Relaxed crystal structures

LiCo4FeO8 (F-43m), relaxed in r2SCAN+U:
{"group": "F-43m", "cell": {"a": 8.031}, "sites": [["Li", "4a", 0, 0, 0], ["Fe", "4c", 0.25, 0.25, 0.25], ["Co", "16e", 0.6275, 0.6275, 0.6275], ["O", "16e", 0.3861, 0.3861, 0.3861], ["O", "16e", 0.8613, 0.8613, 0.8613]]}
